Relaxed surfaces of KBiBa2Fe4O10 (P63mc)

Miller indices refer to the conventional cell with roughly a = 5.7 Å, c = 19.6 Å. A slab's termination, or an adsorbate's site, needn't be the most stable one. Unless it was free, the lattice is the bulk crystal's, which may come from another functional.

A (10-10) slab (12 Ba, 6 Bi, 24 Fe, 6 K and 60 O atoms), relaxed in r2SCAN with the first 40 atoms held:
108
Lattice="5.7563 0 0 0 19.9911 0 0 0 30.8214" pbc="T T F"
O 1.382 14.921 12.885
O 4.374 14.921 12.885
O 1.496 4.926 12.951
O 4.26 4.926 12.951
O 0 2.612 13.739
Bi 2.878 3.46 13.749
Fe 2.878 6.488 13.749
K 2.878 10.237 13.749
Fe 2.878 13.552 13.749
Ba 2.878 17.012 13.749
O 0 17.413 13.74
O 1.447 7.417 14.575
O 4.309 7.417 14.575
O 1.448 12.608 14.575
O 4.309 12.608 14.575
O 2.878 4.926 15.345
O 0 0.015 15.411
Fe 0 1.826 15.411
Ba 0 4.99 15.411
Fe 0 8.218 15.411
O 0 10.01 15.411
Fe 0 11.822 15.411
Ba 0 14.985 15.411
Fe 0 18.213 15.411
O 2.878 14.921 15.477
O 1.448 2.612 16.246
O 4.309 2.612 16.246
O 1.447 17.413 16.246
O 4.309 17.413 16.246
K 2.878 0.241 17.072
Fe 2.878 3.557 17.072
Ba 2.878 7.016 17.072
O 0 7.417 17.081
O 0 12.608 17.082
Bi 2.878 13.456 17.072
Fe 2.878 16.483 17.072
O 1.382 4.926 17.936
O 4.374 4.926 17.936
O 1.496 14.921 17.87
O 4.26 14.921 17.87
O 0.589 5.152 7.812
O 0.435 14.777 7.857
Ba 0.043 16.989 8.575
Bi 0.339 3.298 8.787
O 3.03 17.245 8.805
O 2.391 2.933 8.898
Fe 0.059 6.394 9.038
Fe 0.001 13.541 9.045
K 5.609 10.135 9.113
O 4.166 12.656 9.368
O 4.255 7.25 9.503
O 1.274 7.585 9.755
O 1.256 12.362 9.756
Ba 2.824 14.994 10.312
Fe 2.874 18.192 10.341
O 5.749 4.847 10.369
Fe 2.912 8.209 10.372
Fe 2.895 11.8 10.396
O 2.925 0.027 10.505
Fe 2.626 1.799 10.454
Ba 2.911 5.047 10.459
O 3.2 9.985 10.484
O 5.685 14.863 10.559
O 0.926 2.34 11.052
O 1.357 17.398 11.148
O 4.24 17.411 11.365
O 3.886 2.738 11.464
K 5.515 0.015 12.007
Fe 5.724 16.491 12.042
Fe 5.589 3.485 12.09
O 2.915 7.404 12.073
O 2.98 12.614 12.075
Ba 0.011 7.045 12.205
Bi 5.729 13.427 12.208
Bi 0.027 3.431 18.613
Ba 5.745 17.041 18.616
O 2.776 2.618 18.747
Fe 0.168 13.48 18.731
O 2.841 17.4 18.749
Fe 0.032 6.496 18.78
K 0.241 10.01 18.814
O 1.871 12.734 19.357
O 1.517 7.415 19.456
O 4.4 7.403 19.673
O 4.83 12.336 19.769
O 0.071 4.867 20.262
O 2.831 10.023 20.316
O 2.556 19.98 20.338
Fe 2.861 1.804 20.425
Fe 3.13 11.795 20.367
Ba 2.845 15.042 20.362
Fe 2.845 18.205 20.449
Ba 2.932 4.999 20.51
Fe 2.882 8.197 20.48
O 0.008 14.843 20.452
O 4.5 2.366 21.065
O 4.482 17.58 21.066
O 1.502 17.245 21.318
O 1.59 2.661 21.453
K 0.147 0.139 21.708
Fe 5.756 3.545 21.776
Fe 5.697 16.389 21.783
O 3.365 12.929 21.923
O 2.726 7.25 22.017
Bi 5.417 13.294 22.034
Ba 5.713 6.993 22.246
O 5.322 4.781 22.965
O 5.168 15.148 23.009

A (10-10) slab (12 Ba, 6 Bi, 24 Fe, 6 K and 60 O atoms, net moment 1.6 μB), relaxed in r2SCAN with the first 36 atoms held:
108
Lattice="5.7563 0 0 0 19.9911 0 0 0 29.9674" pbc="T T F"
O 1.382 14.921 12.885
O 4.374 14.921 12.885
O 1.496 4.926 12.951
O 4.26 4.926 12.951
O 0 2.612 13.739
Bi 2.878 3.46 13.749
Fe 2.878 6.488 13.749
K 2.878 10.237 13.749
Fe 2.878 13.552 13.749
Ba 2.878 17.012 13.749
O 0 17.413 13.74
O 1.447 7.417 14.575
O 4.309 7.417 14.575
O 1.448 12.608 14.575
O 4.309 12.608 14.575
O 2.878 4.926 15.345
O 0 0.015 15.411
Fe 0 1.826 15.411
Ba 0 4.99 15.411
Fe 0 8.218 15.411
O 0 10.01 15.411
Fe 0 11.822 15.411
Ba 0 14.985 15.411
Fe 0 18.213 15.411
O 2.878 14.921 15.477
O 1.448 2.612 16.246
O 4.309 2.612 16.246
O 1.447 17.413 16.246
O 4.309 17.413 16.246
K 2.878 0.241 17.072
Fe 2.878 3.557 17.072
Ba 2.878 7.016 17.072
O 0 7.417 17.081
O 0 12.608 17.082
Bi 2.878 13.456 17.072
Fe 2.878 16.483 17.072
O 1.231 5.45 8.16
O 4.525 5.45 8.16
O 1.243 14.727 8.194
O 4.513 14.727 8.194
Bi 0 3.737 8.523
Ba 0 16.89 8.456
O 2.878 2.89 8.909
Fe 0 6.524 8.912
Fe 0 13.787 8.931
O 2.878 17.51 8.882
K 0 10.244 9.331
O 1.285 7.558 9.726
O 4.471 7.558 9.726
O 1.292 12.637 9.845
O 4.464 12.637 9.845
Ba 2.878 15.007 10.209
Ba 2.878 5.043 10.283
Fe 2.878 1.868 10.398
O 0 4.769 10.427
Fe 2.878 8.246 10.404
Fe 2.878 18.254 10.422
O 2.878 0.024 10.488
O 2.878 10.047 10.462
Fe 2.878 11.884 10.467
O 0 15.06 10.606
O 1.452 17.491 11.305
O 4.305 17.491 11.305
O 1.467 2.518 11.42
O 4.29 2.518 11.42
K 0 0.138 11.849
Fe 0 3.476 12.012
Bi 0 13.434 12.034
Fe 0 16.484 12.017
Ba 0 6.994 12.117
O 2.878 7.471 12.128
O 2.878 12.509 12.206
O 1.495 14.874 17.991
O 4.262 14.874 17.991
O 1.33 4.895 18.089
O 4.427 4.895 18.089
Bi 0 3.224 18.412
K 0 10.151 18.516
Fe 0 13.564 18.634
Ba 0 17.049 18.588
Fe 0 6.463 18.681
O 2.878 2.672 18.763
O 2.878 17.249 18.797
O 1.418 7.364 19.558
O 4.339 7.364 19.558
O 1.297 12.615 19.883
O 4.459 12.615 19.883
O 2.878 19.958 19.93
O 2.878 9.989 20.169
Fe 2.878 1.724 20.36
Fe 2.878 8.188 20.408
Fe 2.878 18.217 20.386
Ba 2.878 4.992 20.47
Ba 2.878 14.963 20.531
Fe 2.878 11.747 20.607
O 0 5.135 21.12
Fe 0 3.339 21.263
O 0 14.774 21.25
O 1.428 17.569 21.297
O 4.328 17.569 21.297
O 1.462 2.319 21.356
O 4.295 2.319 21.356
Bi 0 12.726 21.632
K 0 0.015 21.738
Fe 0 16.578 21.747
Ba 0 7.383 21.933
O 2.878 7.33 22.015
O 2.878 12.71 22.134

A (10-10) slab (12 Ba, 6 Bi, 24 Fe, 6 K and 60 O atoms, net moment 1.1 μB), relaxed in r2SCAN with the first 36 atoms held:
108
Lattice="5.7563 0 0 0 19.9911 0 0 0 29.9674" pbc="T T F"
O 1.382 14.921 12.885
O 4.374 14.921 12.885
O 1.496 4.926 12.951
O 4.26 4.926 12.951
O 0 2.612 13.739
Bi 2.878 3.46 13.749
Fe 2.878 6.488 13.749
K 2.878 10.237 13.749
Fe 2.878 13.552 13.749
Ba 2.878 17.012 13.749
O 0 17.413 13.74
O 1.447 7.417 14.575
O 4.309 7.417 14.575
O 1.448 12.608 14.575
O 4.309 12.608 14.575
O 2.878 4.926 15.345
O 0 0.015 15.411
Fe 0 1.826 15.411
Ba 0 4.99 15.411
Fe 0 8.218 15.411
O 0 10.01 15.411
Fe 0 11.822 15.411
Ba 0 14.985 15.411
Fe 0 18.213 15.411
O 2.878 14.921 15.477
O 1.448 2.612 16.246
O 4.309 2.612 16.246
O 1.447 17.413 16.246
O 4.309 17.413 16.246
K 2.878 0.241 17.072
Fe 2.878 3.557 17.072
Ba 2.878 7.016 17.072
O 0 7.417 17.081
O 0 12.608 17.082
Bi 2.878 13.456 17.072
Fe 2.878 16.483 17.072
O 1.233 5.438 8.165
O 4.523 5.438 8.165
O 1.242 14.711 8.186
O 4.514 14.711 8.186
Ba 0 16.88 8.437
Bi 0 3.731 8.534
O 2.878 2.874 8.927
Fe 0 6.517 8.916
Fe 0 13.778 8.929
O 2.878 17.485 8.866
K 0 10.248 9.33
O 1.285 7.551 9.725
O 4.471 7.551 9.725
O 1.293 12.632 9.847
O 4.464 12.632 9.847
Ba 2.878 15.012 10.198
Ba 2.878 5.044 10.292
Fe 2.878 1.864 10.409
O 0 4.774 10.431
Fe 2.878 8.244 10.401
Fe 2.878 18.252 10.412
O 2.878 0.035 10.492
O 2.878 10.043 10.462
Fe 2.878 11.883 10.471
O 0 15.059 10.6
O 1.45 17.499 11.309
O 4.307 17.499 11.309
O 1.466 2.523 11.413
O 4.29 2.523 11.413
K 0 0.114 11.829
Fe 0 3.48 12.019
Bi 0 13.439 12.031
Fe 0 16.494 12.007
Ba 0 6.999 12.12
O 2.878 7.468 12.126
O 2.878 12.503 12.211
O 1.488 14.865 18.002
O 4.269 14.865 18.002
O 1.329 4.892 18.089
O 4.427 4.892 18.089
Bi 0 3.22 18.409
K 0 10.121 18.499
Fe 0 13.568 18.625
Ba 0 17.068 18.587
Fe 0 6.456 18.681
O 2.878 2.67 18.764
O 2.878 17.245 18.795
O 1.418 7.362 19.556
O 4.339 7.362 19.556
O 1.293 12.636 19.882
O 4.464 12.636 19.882
O 2.878 19.956 19.931
O 2.878 9.997 20.098
Fe 2.878 1.724 20.36
Fe 2.878 8.2 20.393
Fe 2.878 18.215 20.382
Ba 2.878 4.997 20.465
Fe 2.878 11.743 20.59
Ba 2.878 14.956 20.56
O 0 5.136 21.123
Fe 0 3.339 21.262
O 1.426 17.566 21.291
O 4.33 17.566 21.291
O 1.461 2.318 21.356
O 4.295 2.318 21.356
O 0 14.758 21.361
Bi 0 12.708 21.631
K 0 0.018 21.74
Fe 0 16.58 21.756
Ba 0 7.386 21.927
O 2.878 7.361 22.01
O 2.878 12.701 22.122

A (11-20) slab (16 Ba, 8 Bi, 32 Fe, 8 K and 80 O atoms), relaxed in r2SCAN with the first 60 atoms held:
144
Lattice="9.9702 0 0 0 19.9911 0 0 0 27.3297" pbc="T T F"
O 0 0.015 12.226
K 3.323 0.241 12.226
Fe 0 1.826 12.226
O 1.672 2.612 12.226
Bi 6.647 3.46 12.226
Fe 3.323 3.557 12.226
O 5.051 4.926 12.226
Ba 0 4.99 12.226
Fe 6.647 6.488 12.226
Ba 3.323 7.016 12.226
O 8.299 7.417 12.226
Fe 0 8.218 12.226
O 0 10.01 12.226
K 6.647 10.237 12.226
Fe 0 11.822 12.226
O 8.299 12.608 12.226
Bi 3.323 13.456 12.226
Fe 6.647 13.552 12.226
O 4.919 14.921 12.226
Ba 0 14.985 12.226
Fe 3.323 16.483 12.226
Ba 6.647 17.012 12.226
O 1.671 17.413 12.226
Fe 0 18.213 12.226
O 7.445 4.926 13.608
O 2.526 14.921 13.608
O 4.149 2.612 13.656
O 9.134 2.612 13.673
O 2.459 4.926 13.722
O 0.835 7.417 13.673
O 5.82 7.417 13.657
O 0.836 12.608 13.673
O 5.821 12.608 13.656
O 7.511 14.921 13.722
O 4.15 17.413 13.657
O 9.135 17.413 13.673
O 4.985 0.015 15.104
K 8.308 0.241 15.104
Fe 4.985 1.826 15.104
O 6.657 2.612 15.104
Bi 1.662 3.46 15.104
Fe 8.308 3.557 15.104
O 0.066 4.926 15.104
Ba 4.985 4.99 15.104
Fe 1.662 6.488 15.104
Ba 8.308 7.016 15.104
O 3.314 7.417 15.104
Fe 4.985 8.218 15.104
O 4.985 10.01 15.104
K 1.662 10.237 15.104
Fe 4.985 11.822 15.104
O 3.313 12.608 15.104
Bi 8.308 13.456 15.104
Fe 1.662 13.552 15.104
O 9.904 14.921 15.104
Ba 4.985 14.985 15.104
Fe 8.308 16.483 15.104
Ba 1.662 17.012 15.104
O 6.656 17.413 15.104
Fe 4.985 18.213 15.104
O 2.125 5.464 8.003
O 7.845 15.459 8.003
O 6.089 7.331 8.2
O 3.881 17.327 8.2
O 3.634 2.946 8.32
O 6.336 12.941 8.32
Bi 1.688 3.635 8.907
O 9.416 4.731 8.913
Bi 8.282 13.63 8.907
O 0.554 14.727 8.913
O 6.579 2.776 9.047
Ba 4.929 5.14 9.038
O 3.391 12.772 9.047
Ba 5.041 15.136 9.038
Fe 4.876 1.965 9.333
Ba 8.29 7.038 9.288
Fe 5.094 11.961 9.333
Ba 1.681 17.034 9.288
Fe 5.118 8.329 9.359
Fe 4.853 18.324 9.359
O 4.975 0.15 9.509
Fe 1.912 6.548 9.474
O 4.995 10.146 9.509
Fe 8.058 16.543 9.474
Fe 8.151 3.607 9.565
O 3.36 7.651 9.556
Fe 1.82 13.603 9.565
O 6.61 17.647 9.556
K 7.738 0.226 9.705
K 2.232 10.222 9.705
O 2.371 4.946 10.614
O 0.735 7.449 10.63
O 7.599 14.942 10.614
O 9.235 17.445 10.63
O 8.993 2.482 10.775
O 7.392 4.955 10.821
O 0.977 12.478 10.775
O 2.578 14.95 10.821
O 5.795 7.507 10.92
O 4.175 17.503 10.92
O 4.407 2.645 10.986
O 5.564 12.64 10.986
O 9.392 2.645 16.344
O 0.578 12.64 16.344
O 0.81 7.507 16.41
O 9.16 17.503 16.41
O 2.407 4.955 16.509
O 7.563 14.95 16.509
O 4.008 2.482 16.555
O 5.963 12.478 16.555
O 7.357 4.946 16.715
O 5.72 7.449 16.7
O 2.614 14.942 16.715
O 4.25 17.445 16.7
K 2.753 0.226 17.624
K 7.217 10.222 17.624
O 9.961 0.15 17.821
Fe 3.165 3.607 17.764
O 8.345 7.651 17.774
O 0.01 10.146 17.821
Fe 6.805 13.603 17.764
O 1.625 17.647 17.774
Fe 6.897 6.548 17.856
Fe 3.073 16.543 17.856
Fe 9.861 1.965 17.996
Ba 3.305 7.038 18.042
Fe 0.132 8.329 17.971
Fe 0.109 11.961 17.996
Ba 6.666 17.034 18.042
Fe 9.838 18.324 17.971
O 1.594 2.776 18.283
Ba 9.914 5.14 18.292
O 8.376 12.772 18.283
Ba 0.056 15.136 18.292
Bi 6.673 3.635 18.423
O 4.431 4.731 18.417
Bi 3.297 13.63 18.423
O 5.539 14.727 18.417
O 8.619 2.946 19.01
O 1.351 12.941 19.01
O 1.104 7.331 19.13
O 8.866 17.327 19.13
O 7.111 5.464 19.326
O 2.86 15.459 19.326
